Relaxed surfaces of RuIr (P-6m2)

Miller indices refer to the conventional cell with roughly a = 2.7 Å, c = 4.3 Å. A slab's termination, or an adsorbate's site, needn't be the most stable one. Unless it was free, the lattice is the bulk crystal's, which may come from another functional.

A (0001) slab (4 Ir and 4 Ru atoms), relaxed in r2SCAN with the first 4 atoms held:
8
Lattice="2.7205 0 0 -1.3603 2.356 0 0 0 29.5468" pbc="T T F"
Ir 0 1.571 11.532
Ru 0 0 13.693
Ir 0 1.571 15.854
Ru 0 0 18.015
Ir 0 1.571 7.278
Ru 0 0 9.381
Ir 0 1.571 20.178
Ru 0 0 22.284

A (10-11) slab (8 Ir and 8 Ru atoms), relaxed in r2SCAN with the first 6 atoms held:
16
Lattice="2.7205 0 0 1.3603 4.9224 0 0 0 29.2451" pbc="T T F"
Ru 2.721 1.539 11.692
Ir 1.36 3.061 13.416
Ru 1.36 0.412 13.761
Ir 2.721 1.933 15.485
Ru 1.36 4.206 15.829
Ir 1.36 0.806 17.553
Ir 1.361 1.529 7.292
Ru 2.72 3.737 7.573
Ir 2.721 0.395 9.265
Ru 1.36 2.675 9.589
Ir 2.72 4.182 11.336
Ru 2.72 3.089 17.889
Ir 1.36 4.589 19.621
Ru 1.36 1.935 20
Ir 2.72 3.514 21.661
Ru 2.72 0.832 21.928

A (10-10) slab (7 Ir and 7 Ru atoms), relaxed in r2SCAN with the first 6 atoms held:
14
Lattice="2.7205 0 0 0 4.3219 0 0 0 29.3415" pbc="T T F"
Ru 0 0 11.922
Ir 1.36 2.161 12.707
Ru 1.36 0 14.278
Ir 0 2.161 15.063
Ru 0 0 16.634
Ir 1.36 2.161 17.419
Ru 0 0 7.36
Ir 1.36 2.161 7.963
Ru 1.36 0 9.548
Ir 0 2.161 10.346
Ru 1.36 0 19.013
Ir 0 2.161 19.746
Ru 0 0 21.373
Ir 1.36 2.161 21.993

A (10-12) slab (10 Ir and 10 Ru atoms), relaxed in r2SCAN with the first 10 atoms held:
20
Lattice="2.7205 0 0 0 6.394 0 0 0 29.8145" pbc="T T F"
Ru 0 5.843 11.457
Ir 0 2.067 11.988
Ru 1.36 4.106 13.049
Ir 1.36 0.331 13.58
Ru 0 2.37 14.642
Ir 0 4.988 15.173
Ru 1.36 0.634 16.234
Ir 1.36 3.252 16.765
Ru 0 5.292 17.827
Ir 0 1.516 18.358
Ir 1.36 0.894 7.346
Ru 0 2.893 8.295
Ir 0 5.535 8.788
Ru 1.36 1.219 9.845
Ir 1.36 3.838 10.377
Ru 1.36 3.544 19.418
Ir 1.36 6.179 19.948
Ru 0 1.806 21.054
Ir 0 4.436 21.498
Ru 1.36 0.088 22.452

A (30-31) slab (15 Ir and 15 Ru atoms), relaxed in r2SCAN with the first 12 atoms held:
30
Lattice="2.7205 0 0 1.3603 13.1782 0 0 0 25.624" pbc="T T F"
Ir 2.721 1.565 10.687
Ru 1.36 8.083 11.073
Ir 2.721 5.817 11.46
Ru 1.36 12.336 11.846
Ir 2.721 10.069 12.232
Ru 2.721 3.41 12.619
Ir 1.36 1.143 13.005
Ru 2.721 7.662 13.392
Ir 1.36 5.396 13.778
Ru 2.721 11.915 14.164
Ir 1.36 9.648 14.551
Ru 1.36 2.989 14.937
Ru 1.361 13.134 7.35
Ir 2.721 10.921 7.699
Ru 2.721 4.213 8.135
Ir 1.361 1.981 8.328
Ru 2.72 8.452 8.81
Ir 1.36 6.272 9.111
Ru 2.72 12.754 9.518
Ir 1.361 10.48 9.91
Ru 1.361 3.852 10.279
Ir 2.72 0.712 15.293
Ru 1.36 7.267 15.739
Ir 2.72 4.995 16.061
Ru 1.36 11.472 16.51
Ir 2.721 9.275 16.835
Ru 2.72 2.572 17.27
Ir 1.36 0.34 17.502
Ru 2.72 6.812 17.9
Ir 1.36 4.592 18.278

A (30-32) slab (15 Ir and 15 Ru atoms), relaxed in r2SCAN with the first 10 atoms held:
30
Lattice="2.7205 0 0 0 13.7955 0 0 0 24.7535" pbc="T T F"
Ir 0 0.958 10.901
Ru 1.36 3.257 10.901
Ir 1.36 9.887 11.639
Ru 0 12.186 11.639
Ir 0 5.02 12.377
Ru 1.36 7.319 12.377
Ir 1.36 0.153 13.115
Ru 0 2.453 13.115
Ir 0 9.082 13.853
Ru 1.36 11.381 13.853
Ir 1.36 11.486 7.304
Ru 0 13.731 7.338
Ir 0 6.643 8.042
Ru 1.36 8.859 7.979
Ir 1.36 1.784 8.641
Ru 0 3.992 8.734
Ir 0 10.68 9.41
Ru 1.36 12.989 9.405
Ru 0 8.119 10.142
Ir 1.36 5.815 10.157
Ir 1.36 4.219 14.592
Ru 0 6.521 14.618
Ir 0 13.17 15.303
Ru 1.36 1.678 15.369
Ir 1.36 8.321 16.035
Ru 0 10.556 16.101
Ru 1.36 5.718 16.699
Ir 0 3.478 16.78
Ru 0 0.855 17.419
Ir 1.36 12.401 17.419

A (30-32) slab (30 Ir and 30 Ru atoms), relaxed in r2SCAN with the first 24 atoms held:
60
Lattice="2.7205 0 0 0 27.591 0 0 0 25.4916" pbc="T T F"
Ir 0 0.958 10.901
Ru 1.36 3.257 10.901
Ir 0 14.754 10.901
Ru 1.36 17.053 10.901
Ir 1.36 9.887 11.639
Ru 0 12.186 11.639
Ir 1.36 23.682 11.639
Ru 0 25.982 11.639
Ir 0 5.02 12.377
Ru 1.36 7.319 12.377
Ir 0 18.816 12.377
Ru 1.36 21.115 12.377
Ir 1.36 0.153 13.115
Ru 0 2.453 13.115
Ir 1.36 13.949 13.115
Ru 0 16.248 13.115
Ir 0 9.082 13.853
Ru 1.36 11.381 13.853
Ir 0 22.878 13.853
Ru 1.36 25.177 13.853
Ir 1.36 4.215 14.591
Ru 0 6.515 14.591
Ir 1.36 18.011 14.591
Ru 0 20.31 14.591
Ir 1.36 25.287 7.308
Ru 0 27.529 7.335
Ir 0 20.44 8.033
Ru 1.36 22.661 7.976
Ir 0 6.628 8.056
Ru 1.36 8.866 8.072
Ir 1.36 1.778 8.645
Ru 0 3.985 8.737
Ru 0 17.801 8.72
Ir 1.36 15.587 8.787
Ir 0 10.722 9.371
Ir 0 24.474 9.414
Ru 1.36 26.777 9.411
Ru 1.36 12.932 9.471
Ir 1.36 19.612 10.146
Ru 0 21.915 10.13
Ir 1.36 5.814 10.159
Ru 0 8.127 10.153
Ir 0 13.159 15.307
Ir 0 26.948 15.33
Ru 1.36 1.658 15.37
Ru 1.36 15.464 15.356
Ir 1.36 8.311 16.033
Ir 1.36 22.104 16.038
Ru 0 10.544 16.11
Ru 0 24.406 16.102
Ru 1.36 5.716 16.688
Ir 0 3.468 16.777
Ir 0 17.262 16.773
Ru 1.36 19.49 16.843
Ru 0 0.858 17.439
Ir 1.36 12.398 17.428
Ru 0 14.648 17.414
Ir 1.36 26.205 17.516
Ir 0 21.34 18.153
Ru 1.36 23.59 18.155

A (20-21) slab (14 Ir and 14 Ru atoms), relaxed in r2SCAN with the first 12 atoms held:
28
Lattice="2.7205 0 0 1.3603 8.9592 0 0 0 29.3846" pbc="T T F"
Ru 1.36 7.72 11.756
Ir 2.721 5.429 11.946
Ru 2.721 2.931 12.893
Ir 1.36 0.639 13.082
Ru 2.721 7.101 14.029
Ir 1.36 4.809 14.219
Ru 1.36 2.311 15.166
Ir 2.721 0.02 15.355
Ru 1.36 6.481 16.302
Ir 2.721 4.19 16.492
Ru 2.721 1.692 17.439
Ir 2.721 8.359 17.628
Ru 1.36 8.892 7.329
Ir 2.72 6.663 7.5
Ru 2.719 4.099 8.391
Ir 1.36 1.888 8.487
Ru 2.72 8.328 9.462
Ir 1.361 6.032 9.674
Ru 1.359 3.554 10.594
Ir 2.721 1.246 10.796
Ru 2.72 5.867 18.614
Ir 1.361 3.559 18.749
Ru 1.36 1.101 19.74
Ir 1.36 7.77 19.879
Ru 1.36 5.228 20.887
Ir 2.721 3.004 20.999
Ru 2.72 0.458 21.859
Ir 2.72 7.184 22.06

A (31-40) slab (16 Ir and 16 Ru atoms), relaxed in r2SCAN with the first 12 atoms held:
32
Lattice="4.3219 0 0 0 9.8089 0 0 0 24.6573" pbc="T T F"
Ru 0 3.395 10.477
Ir 2.161 1.886 10.913
Ru 0 6.036 11.131
Ir 2.161 4.527 11.566
Ru 0 8.677 11.784
Ir 2.161 7.168 12.22
Ru 0 1.509 12.438
Ir 2.161 0 12.873
Ru 0 4.15 13.091
Ir 2.161 2.641 13.527
Ru 0 6.791 13.744
Ir 2.161 5.282 14.18
Ru 0 0.047 7.408
Ir 2.161 8.374 7.774
Ru 0 2.572 8.004
Ir 2.161 1.186 8.265
Ru 0 5.227 8.62
Ir 2.161 3.79 8.935
Ru 0 7.854 9.173
Ir 2.161 6.445 9.547
Ru 0 0.789 9.827
Ir 2.161 9.058 10.273
Ru 0 9.471 14.441
Ir 2.161 7.945 14.784
Ru 0 2.235 15.099
Ir 2.161 0.862 15.533
Ru 0 4.908 15.723
Ir 2.161 3.48 16.073
Ru 0 7.545 16.384
Ir 2.161 6.091 16.662
Ru 0 0.341 16.927
Ir 2.161 8.623 17.24

A (11-22) slab (14 Ir and 14 Ru atoms), relaxed in r2SCAN:
28
Lattice="4.712 0 0 0 5.1069 0 0 0 29.3853" pbc="T T F"
Ir 3.926 2.559 7.38
Ru 4.7 5.071 7.366
Ir 1.584 1.85 8.287
Ru 2.327 4.402 8.299
Ir 3.919 1.068 9.53
Ru 0.019 3.627 9.524
Ru 2.357 2.936 10.643
Ir 1.563 0.383 10.658
Ru 0.003 2.195 11.819
Ir 3.929 4.747 11.81
Ru 2.364 1.492 12.959
Ir 1.576 4.048 12.956
Ru 0 0.76 14.121
Ir 3.93 3.31 14.125
Ru 2.356 0.034 15.264
Ir 1.574 2.591 15.26
Ir 3.932 1.853 16.429
Ru 0.008 4.409 16.426
Ir 1.573 1.153 17.575
Ru 2.359 3.706 17.566
Ir 3.919 0.41 18.727
Ru 0.001 2.964 18.742
Ru 2.375 2.274 19.862
Ir 1.563 4.832 19.855
Ru 4.683 1.499 21.087
Ir 3.94 4.05 21.099
Ru 2.344 0.83 22.02
Ir 1.57 3.341 22.006

A (20-25) slab (15 Ir and 15 Ru atoms), relaxed in r2SCAN with the first 12 atoms held:
30
Lattice="2.7205 0 0 1.3603 14.6112 0 0 0 25.4543" pbc="T T F"
Ir 1.36 3.202 10.695
Ru 1.36 13.369 11.275
Ir 1.36 9.558 11.391
Ru 2.721 5.114 11.972
Ir 2.721 1.303 12.088
Ru 2.721 11.47 12.669
Ir 2.721 7.658 12.785
Ru 1.36 3.214 13.366
Ir 2.721 14.014 13.482
Ru 1.36 9.57 14.063
Ir 1.36 5.759 14.179
Ru 2.721 1.315 14.76
Ir 1.36 0.607 7.362
Ir 1.36 6.978 8.049
Ru 2.721 2.507 8.523
Ir 1.36 13.351 8.664
Ru 2.721 8.863 9.211
Ir 2.721 5.072 9.285
Ru 1.36 0.666 9.869
Ir 2.721 11.458 9.965
Ru 1.36 7.028 10.562
Ir 1.36 12.129 14.877
Ru 2.721 7.669 15.492
Ir 2.721 3.864 15.559
Ir 2.721 10.228 16.229
Ru 2.721 14.01 16.202
Ru 1.36 5.733 16.797
Ir 1.36 1.96 16.919
Ru 1.36 12.152 17.4
Ru 2.721 3.918 18.074

A (21-33) slab (15 Ir and 15 Ru atoms), relaxed in r2SCAN with the first 10 atoms held:
30
Lattice="5.1069 0 0 -0.7246 7.1612 0 0 0 25.1508" pbc="T T F"
Ir 4.037 4.026 10.997
Ru 1.484 3.251 11.124
Ir 3.313 6.536 11.755
Ru 0.759 5.761 11.881
Ir 3.313 1.885 12.512
Ru 0.759 1.11 12.639
Ir 2.588 4.396 13.27
Ru 0.035 3.621 13.396
Ir 1.863 6.906 14.027
Ru 4.417 6.131 14.153
Ir 1.102 5.823 7.363
Ru 3.621 5.064 7.486
Ru 3.629 0.367 8.141
Ir 1.14 1.148 8.079
Ir 0.412 3.631 8.672
Ru 2.956 2.899 8.776
Ir -0.358 6.172 9.512
Ru 2.197 5.414 9.599
Ir 4.756 1.555 10.23
Ru 2.208 0.746 10.382
Ir 1.858 2.233 14.765
Ru 4.417 1.461 14.936
Ir 1.151 4.767 15.528
Ru 3.695 3.952 15.657
Ir 1.12 0.125 16.379
Ru 2.956 6.52 16.461
Ir 0.444 2.624 17.015
Ru 2.968 1.873 17.066
Ir -0.321 5.089 17.656
Ru 2.264 4.372 17.789
